Relaxed crystal structures

Cs3Zn2F7 (I4/mmm), relaxed in r2SCAN:
{"group": "I4/mmm", "cell": {"a": 4.242, "c": 22.957}, "sites": [["Cs", "2a", 0, 0, 0], ["Cs", "4e", 0, 0, 0.1855], ["Zn", "4e", 0, 0, 0.4095], ["F", "2b", 0, 0, 0.5], ["F", "4e", 0, 0, 0.3231], ["F", "8g", 0, 0.5, 0.0921]]}

Mg3ZnO4 (P-43m), relaxed in r2SCAN:
{"group": "P-43m", "cell": {"a": 4.557}, "sites": [["Mg", "3c", 0, 0.5, 0.5], ["Zn", "1a", 0, 0, 0], ["O", "4e", 0.2518, 0.2518, 0.2518]]}
